Relaxed point defects in LuTa3O9 (P21/m)

Each is one defect in a periodic cell, named by the atoms that it adds and removes. Nearby atoms may have rearranged, and its site needn't be the most stable one. Unless it was free, the lattice is the bulk crystal's, which may come from another functional.

One interstitial O atom (Lu8O73Ta24), loosely relaxed in r2SCAN:
105
Lattice="-0.3617 7.4066 8.2102 0.3617 7.4066 -8.2102 -10.3831 7.4066 0" pbc="T T T"
O -8.354 14.389 -7.25
O -0.476 7.884 -6.44
O -5.651 10.621 -6.418
Ta -2.212 7.329 -5.719
Ta -7.379 11.194 -5.682
Ta -2.193 11.157 -5.689
Ta -7.386 14.752 -5.721
O -2.79 9.241 -5.64
O -6.618 12.97 -5.32
Lu -10.038 16.64 -4.653
Lu -4.825 9.252 -4.64
O -3.685 7.039 -4.372
O -3.684 11.442 -4.378
O -8.863 14.426 -4.389
O -8.859 11.431 -4.335
O -1.17 7.729 -3.84
O -6.346 10.756 -3.812
O -1.177 10.753 -3.82
O -6.358 15.147 -3.829
Lu -0.011 5.527 -3.576
Lu -5.19 12.954 -3.547
O -8.562 9.239 -2.86
O -3.371 9.252 -2.853
O -8.587 16.607 -2.938
O -2.032 5.543 -2.566
O -7.235 12.935 -2.557
O -2.071 12.969 -2.583
Ta -2.662 7.448 -2.506
Ta -7.829 11.013 -2.467
Ta -7.834 14.82 -2.499
Ta -2.639 11.05 -2.449
Ta -7.953 18.368 -2.388
O -4.388 6.901 -1.787
O -4.385 11.608 -1.764
O -9.562 14.239 -1.774
O -4.366 14.32 -1.781
O -9.663 19.13 -1.839
O -9.557 11.581 -1.747
O -1.644 3.222 -0.977
O -6.86 7.834 -0.978
O -1.701 7.816 -0.965
O -6.851 15.25 -1.001
O -6.72 18.19 -1.022
O -6.879 10.66 -0.929
O -1.709 10.758 -0.913
O -10.095 16.622 -0.635
O -8.778 17.248 -0.444
O -9.768 9.224 -0.185
O -4.636 9.274 -0.171
O -4.622 16.672 -0.162
Ta -5.151 3.739 0.041
Ta -0.098 7.2 -0.001
Ta -5.196 7.433 0.004
Ta -10.353 10.992 0.013
Ta -5.214 11.133 0.031
Ta -5.19 14.837 -0.012
Ta -0.011 14.772 -0.002
Ta -10.328 18.559 0.013
O -0.656 5.473 0.2
O -5.726 5.574 0.243
O -5.767 12.976 0.2
O -0.587 12.956 0.167
O -8.757 14.468 0.923
O -3.465 4.159 0.973
O -3.517 6.977 0.962
O -8.762 11.57 1.024
O -3.542 11.555 0.999
O -3.531 14.363 0.964
O -8.78 19.152 1.121
O -0.825 7.886 1.741
O -0.798 10.572 1.745
O -0.827 3.162 1.793
O -6.018 7.92 1.789
O -6.033 10.624 1.817
O -6.027 15.32 1.779
Ta -2.572 7.344 2.493
Ta -2.544 11.15 2.489
Ta -7.759 14.767 2.468
O -8.35 9.243 2.559
O -3.14 9.252 2.569
Ta -7.776 11.161 2.55
O -8.338 16.683 2.555
O -1.811 12.945 2.85
O -1.821 5.551 2.86
O -7.052 12.972 2.858
Lu -5.2 9.273 3.583
Lu -10.358 16.651 3.573
O -4.038 7.065 3.829
O -4.029 11.436 3.835
O -9.241 14.486 3.806
O -9.258 11.421 3.867
O -1.521 7.751 4.369
O -6.766 10.766 4.41
O -1.506 10.763 4.362
O -6.729 15.139 4.365
Lu -0.382 5.568 4.632
Lu -5.615 12.906 4.672
O -3.736 9.256 5.346
O -7.675 12.931 5.641
Ta -2.993 7.467 5.719
Ta -2.987 11.045 5.727
Ta -8.186 14.825 5.716
O -4.68 11.634 6.444
O -9.945 14.34 6.423
O -2.027 7.859 7.241

One interstitial O atom (Lu8O73Ta24, charge +2), loosely relaxed in r2SCAN:
105
Lattice="-0.3617 7.4066 8.2102 0.3617 7.4066 -8.2102 -10.3831 7.4066 0" pbc="T T T"
O -8.425 14.209 -7.19
O -0.467 7.897 -6.462
O -5.663 10.594 -6.438
Ta -2.218 7.338 -5.731
Ta -7.392 11.127 -5.727
Ta -2.217 11.175 -5.731
Ta -7.348 14.616 -5.736
O -2.76 9.256 -5.642
O -6.604 12.915 -5.351
Lu -10.087 16.662 -4.653
Lu -4.808 9.255 -4.637
O -3.668 7.062 -4.379
O -3.668 11.45 -4.379
O -8.858 11.453 -4.375
O -8.85 14.479 -4.41
O -6.377 15.166 -3.888
O -1.153 7.735 -3.841
O -6.358 10.747 -3.842
O -1.154 10.775 -3.842
Lu -0.014 5.558 -3.588
Lu -5.169 12.958 -3.538
O -3.353 9.256 -2.866
O -8.579 16.663 -2.935
O -8.585 9.257 -2.837
O -7.242 12.969 -2.596
O -2.032 5.55 -2.543
Ta -2.619 7.467 -2.486
Ta -2.619 11.046 -2.486
Ta -7.822 11.054 -2.497
O -2.032 12.962 -2.543
Ta -7.836 14.874 -2.516
O -4.353 6.902 -1.789
O -4.353 11.61 -1.788
O -9.563 14.312 -1.781
O -4.346 14.318 -1.786
O -9.563 19.015 -1.779
O -9.544 11.61 -1.727
O -1.56 3.193 -0.993
O -6.851 7.825 -0.98
O -1.643 7.884 -0.975
O -1.642 10.627 -0.976
O -6.851 10.686 -0.981
O -6.858 15.258 -1.004
O -6.856 18.069 -1.005
O -4.639 9.256 -0.187
O -9.724 16.663 -0.223
O -4.63 16.663 -0.195
Ta -0.059 3.919 0.038
Ta -5.178 7.396 -0.008
Ta -5.178 11.11 -0.009
Ta -0.062 14.596 0.035
Ta -5.202 14.814 -0.014
Ta -10.362 14.882 -0.009
Ta -10.365 18.443 -0.005
Ta -5.2 18.507 -0.014
O -9.435 9.251 0.107
O -5.756 5.549 0.187
O -0.677 5.62 0.199
O -0.679 12.891 0.198
O -5.756 12.963 0.187
O -8.235 9.251 0.76
O -3.519 4.137 0.946
O -3.519 14.375 0.945
O -3.518 6.963 0.968
O -3.52 11.55 0.969
O -8.783 11.703 1.022
O -8.729 14.372 0.969
O -8.729 18.952 0.969
O -0.828 3.207 1.749
O -6.032 7.897 1.774
O -0.814 7.923 1.763
O -6.032 10.614 1.775
O -0.815 10.59 1.763
O -6.025 15.325 1.772
O -8.432 9.257 2.38
Ta -2.551 7.347 2.485
Ta -2.553 11.165 2.487
Ta -7.706 11.308 2.48
Ta -7.755 14.795 2.482
O -3.129 9.256 2.569
O -8.374 16.663 2.55
O -1.813 5.551 2.852
O -6.962 13.008 2.862
O -1.813 12.962 2.851
Lu -5.177 9.253 3.554
Lu -10.392 16.663 3.591
O -4.014 7.07 3.846
O -9.211 11.441 3.803
O -4.014 11.443 3.847
O -9.219 14.466 3.836
O -6.739 10.752 4.321
O -1.504 7.729 4.374
O -1.505 10.782 4.374
O -6.721 15.175 4.369
Lu -0.375 5.547 4.622
Lu -5.528 12.962 4.676
O -3.704 9.257 5.353
O -7.604 12.95 5.614
Ta -2.971 7.472 5.73
Ta -8.2 11.046 5.696
Ta -2.968 11.039 5.733
Ta -8.184 14.865 5.713
O -4.706 11.601 6.426
O -9.908 14.309 6.482
O -1.926 7.911 7.216

One interstitial O atom (Lu8O73Ta24, charge +4), loosely relaxed in r2SCAN:
105
Lattice="-0.3617 7.4066 8.2102 0.3617 7.4066 -8.2102 -10.3831 7.4066 0" pbc="T T T"
O -8.404 14.254 -7.197
O -0.463 7.894 -6.461
O -5.663 10.581 -6.444
Ta -2.216 7.338 -5.723
Ta -7.403 11.118 -5.725
Ta -2.215 11.174 -5.724
Ta -7.328 14.589 -5.715
O -2.752 9.256 -5.646
O -6.581 12.896 -5.351
Lu -10.084 16.662 -4.667
Lu -4.801 9.256 -4.619
O -3.666 7.068 -4.376
O -3.665 11.444 -4.377
O -8.853 11.456 -4.37
O -8.847 14.483 -4.412
O -6.388 15.173 -3.902
O -1.153 7.736 -3.843
O -6.359 10.742 -3.835
O -1.153 10.776 -3.844
Lu -0.018 5.556 -3.588
Lu -5.157 12.95 -3.539
O -3.348 9.256 -2.857
O -8.58 16.662 -2.939
O -8.589 9.256 -2.831
O -7.242 12.969 -2.595
O -2.036 5.552 -2.541
Ta -2.605 7.47 -2.483
Ta -2.604 11.042 -2.483
Ta -7.823 11.054 -2.504
O -2.035 12.961 -2.542
Ta -7.852 14.874 -2.518
O -4.355 6.9 -1.782
O -4.355 11.613 -1.783
O -9.565 14.309 -1.779
O -4.349 14.313 -1.78
O -9.565 19.016 -1.779
O -9.545 11.618 -1.722
O -1.561 3.197 -0.989
O -6.86 7.827 -0.964
O -1.637 7.889 -0.969
O -1.635 10.624 -0.97
O -6.859 10.684 -0.965
O -6.853 15.263 -1.005
O -6.852 18.063 -1.005
O -4.62 9.256 -0.203
O -9.703 16.663 -0.223
O -4.607 16.663 -0.211
Ta -0.07 3.94 0.036
Ta -5.175 7.403 -0.011
Ta -5.175 11.111 -0.011
Ta -0.069 14.571 0.036
Ta -5.203 14.82 -0.009
Ta -10.359 14.894 0.002
Ta -10.358 18.431 0.002
Ta -5.203 18.507 -0.009
O -9.466 9.257 0.065
O -5.769 5.548 0.188
O -0.688 5.633 0.219
O -0.688 12.879 0.219
O -5.769 12.964 0.187
O -8.281 9.257 0.705
O -3.528 4.141 0.945
O -3.527 14.371 0.945
O -3.531 6.958 0.972
O -3.531 11.554 0.972
O -8.767 11.665 1.015
O -8.727 14.358 0.973
O -8.727 18.967 0.973
O -0.824 3.211 1.749
O -6.036 7.908 1.764
O -0.813 7.926 1.768
O -6.036 10.603 1.764
O -0.813 10.585 1.768
O -6.024 15.338 1.767
O -8.447 9.255 2.291
Ta -2.55 7.344 2.496
Ta -2.55 11.167 2.496
Ta -7.689 11.328 2.495
Ta -7.765 14.8 2.485
O -8.381 16.663 2.55
O -3.123 9.256 2.568
O -1.812 5.549 2.85
O -6.943 13.021 2.86
O -1.813 12.962 2.85
Lu -5.172 9.254 3.563
Lu -10.399 16.662 3.6
O -4.014 7.071 3.847
O -9.208 11.434 3.798
O -4.014 11.441 3.849
O -9.214 14.462 3.84
O -6.749 10.744 4.309
O -1.507 7.725 4.374
O -1.507 10.786 4.374
O -6.721 15.177 4.377
Lu -0.377 5.548 4.622
Lu -5.52 12.969 4.674
O -3.703 9.256 5.355
O -7.605 12.948 5.615
Ta -2.964 7.473 5.734
Ta -8.213 11.045 5.693
Ta -2.964 11.04 5.734
Ta -8.184 14.866 5.707
O -4.711 11.606 6.431
O -9.907 14.3 6.487
O -1.923 7.909 7.222

One interstitial O atom (Lu8O73Ta24, charge +1, atomic moments summing to 0.9 μB), loosely relaxed in r2SCAN:
105
Lattice="-0.3617 7.4066 8.2102 0.3617 7.4066 -8.2102 -10.3831 7.4066 0" pbc="T T T"
O -8.368 14.385 -7.232
O -0.459 7.896 -6.445
O -5.671 10.622 -6.436
Ta -2.198 7.342 -5.726
Ta -7.38 11.202 -5.683
Ta -2.193 11.16 -5.715
Ta -7.385 14.764 -5.712
O -2.781 9.248 -5.642
O -6.631 12.983 -5.313
Lu -4.821 9.264 -4.652
Lu -10.017 16.653 -4.631
O -3.671 7.057 -4.376
O -3.672 11.443 -4.385
O -8.871 14.474 -4.364
O -8.866 11.45 -4.34
O -1.162 7.733 -3.835
O -6.359 10.769 -3.825
O -1.156 10.769 -3.828
O -6.369 15.172 -3.818
Lu -0.022 5.541 -3.579
Lu -5.194 12.96 -3.543
O -8.58 9.257 -2.863
O -3.361 9.255 -2.857
O -8.589 16.665 -2.83
O -2.043 5.542 -2.562
O -7.252 12.956 -2.556
O -2.057 12.971 -2.574
Ta -2.646 7.461 -2.495
Ta -7.838 11.047 -2.472
Ta -2.626 11.05 -2.473
Ta -7.839 14.856 -2.481
O -4.379 6.905 -1.794
O -4.372 11.607 -1.785
O -4.363 14.317 -1.781
O -9.565 19.051 -1.774
O -9.578 11.592 -1.747
O -9.576 14.263 -1.731
O -1.653 3.185 -1
O -6.867 7.845 -0.978
O -1.662 7.804 -0.964
O -6.87 10.664 -0.956
O -1.657 10.733 -0.952
O -6.857 15.238 -0.977
O -6.813 18.124 -1.021
O -10.08 16.577 -0.31
O -9.736 9.213 -0.211
O -4.636 9.259 -0.185
O -4.638 16.669 -0.184
O -8.832 17.041 -0.14
Ta 0.001 3.555 -0.011
Ta -5.178 3.724 0.008
Ta -0.127 7.08 0.032
Ta -10.376 7.406 -0.002
Ta -5.196 7.419 -0.007
Ta -5.195 11.124 -0.003
Ta -5.188 14.825 -0.005
Ta -10.362 18.671 0.017
O -0.754 5.394 0.231
O -5.751 5.561 0.199
O -5.755 12.964 0.19
O -0.648 12.979 0.19
O -3.504 4.137 0.964
O -3.531 6.96 0.966
O -3.526 11.547 0.972
O -8.771 11.568 0.963
O -8.785 14.391 0.951
O -3.524 14.369 0.966
O -8.78 19.157 1.106
O -0.831 7.851 1.746
O -0.797 10.598 1.747
O -0.822 3.142 1.78
O -6.023 7.915 1.785
O -6.031 10.618 1.779
O -6.033 15.319 1.777
Ta -2.584 7.339 2.495
Ta -7.765 11.178 2.463
Ta -2.544 11.157 2.476
Ta -7.767 14.773 2.467
O -8.357 16.687 2.542
O -8.346 9.264 2.566
O -3.13 9.25 2.559
O -7.047 12.975 2.841
O -1.811 12.953 2.85
O -1.82 5.545 2.863
Lu -5.187 9.264 3.555
Lu -10.376 16.658 3.558
O -4.043 7.064 3.832
O -9.231 11.449 3.829
O -4.026 11.442 3.819
O -9.238 14.488 3.819
O -1.523 7.745 4.371
O -6.721 10.782 4.356
O -1.516 10.766 4.36
O -6.733 15.163 4.351
Lu -0.381 5.562 4.637
Lu -5.569 12.956 4.627
O -3.739 9.253 5.332
O -7.614 12.971 5.616
Ta -2.993 7.471 5.726
Ta -3.001 11.044 5.71
Ta -8.183 11.058 5.692
Ta -8.191 14.875 5.712
O -4.715 11.618 6.42
O -9.926 14.302 6.438
O -2.01 7.861 7.24

One interstitial O atom (Lu8O73Ta24, charge +3, atomic moments summing to 0.9 μB), loosely relaxed in r2SCAN:
105
Lattice="-0.3617 7.4066 8.2102 0.3617 7.4066 -8.2102 -10.3831 7.4066 0" pbc="T T T"
O -8.396 14.269 -7.201
O -0.459 7.889 -6.473
O -5.664 10.584 -6.438
Ta -2.221 7.336 -5.731
Ta -7.391 11.105 -5.73
Ta -2.221 11.176 -5.732
Ta -7.312 14.564 -5.705
O -2.751 9.256 -5.646
O -6.57 12.886 -5.343
Lu -10.083 16.661 -4.672
Lu -4.794 9.257 -4.623
O -3.664 7.069 -4.377
O -3.664 11.444 -4.378
O -8.85 11.456 -4.37
O -8.846 14.491 -4.419
O -6.388 15.171 -3.901
O -1.145 7.738 -3.842
O -6.36 10.737 -3.836
O -1.146 10.773 -3.843
Lu -0.021 5.555 -3.591
Lu -5.151 12.947 -3.513
O -3.342 9.256 -2.861
O -8.577 16.661 -2.942
O -8.595 9.256 -2.826
O -7.244 12.972 -2.602
O -2.033 5.554 -2.541
Ta -2.603 7.472 -2.481
Ta -2.604 11.041 -2.481
Ta -7.822 11.057 -2.503
O -2.032 12.958 -2.544
Ta -7.848 14.871 -2.502
O -4.344 6.914 -1.784
O -4.344 11.599 -1.785
O -9.568 14.312 -1.77
O -4.342 14.321 -1.785
O -9.568 19.011 -1.771
O -9.547 11.623 -1.716
O -1.555 3.213 -0.983
O -6.863 7.814 -0.974
O -1.633 7.896 -0.967
O -1.632 10.619 -0.969
O -6.862 10.697 -0.972
O -6.859 15.255 -1.002
O -6.859 18.07 -1
O -4.646 9.257 -0.184
O -9.693 16.663 -0.226
O -4.626 16.664 -0.197
Ta -0.079 3.98 0.04
Ta -5.174 7.398 -0.011
O -9.446 9.256 0.045
Ta -5.173 11.115 -0.011
Ta -0.08 14.533 0.039
Ta -5.196 14.818 -0.012
Ta -10.36 14.908 0.007
Ta -10.361 18.419 0.008
Ta -5.197 18.507 -0.01
O -5.762 5.55 0.181
O -0.721 5.65 0.216
O -0.722 12.863 0.216
O -5.76 12.964 0.182
O -8.309 9.256 0.66
O -3.524 4.149 0.95
O -3.523 14.365 0.949
O -3.529 6.958 0.976
O -8.757 11.649 1.011
O -3.528 11.556 0.976
O -8.734 14.361 0.978
O -8.734 18.965 0.978
O -0.82 3.218 1.738
O -6.047 7.907 1.771
O -0.815 7.929 1.765
O -6.046 10.606 1.771
O -0.815 10.584 1.766
O -6.026 15.337 1.77
O -8.458 9.256 2.234
Ta -2.56 7.345 2.492
Ta -2.561 11.167 2.493
Ta -7.67 11.355 2.506
Ta -7.751 14.813 2.479
O -8.392 16.662 2.545
O -3.128 9.256 2.57
O -1.812 5.55 2.849
O -6.93 13.034 2.869
O -1.812 12.961 2.851
Lu -5.175 9.254 3.553
Lu -10.402 16.66 3.609
O -4.016 7.069 3.848
O -9.206 11.424 3.791
O -9.212 14.461 3.838
O -4.016 11.444 3.85
O -6.748 10.747 4.311
O -1.507 7.725 4.377
O -1.506 10.786 4.378
O -6.722 15.183 4.375
Lu -0.38 5.54 4.616
Lu -5.514 12.974 4.704
O -3.698 9.255 5.358
O -7.607 12.946 5.607
Ta -2.966 7.473 5.739
Ta -8.209 11.044 5.709
Ta -2.967 11.038 5.74
Ta -8.186 14.861 5.706
O -4.705 11.598 6.427
O -9.911 14.294 6.493
O -1.918 7.893 7.227
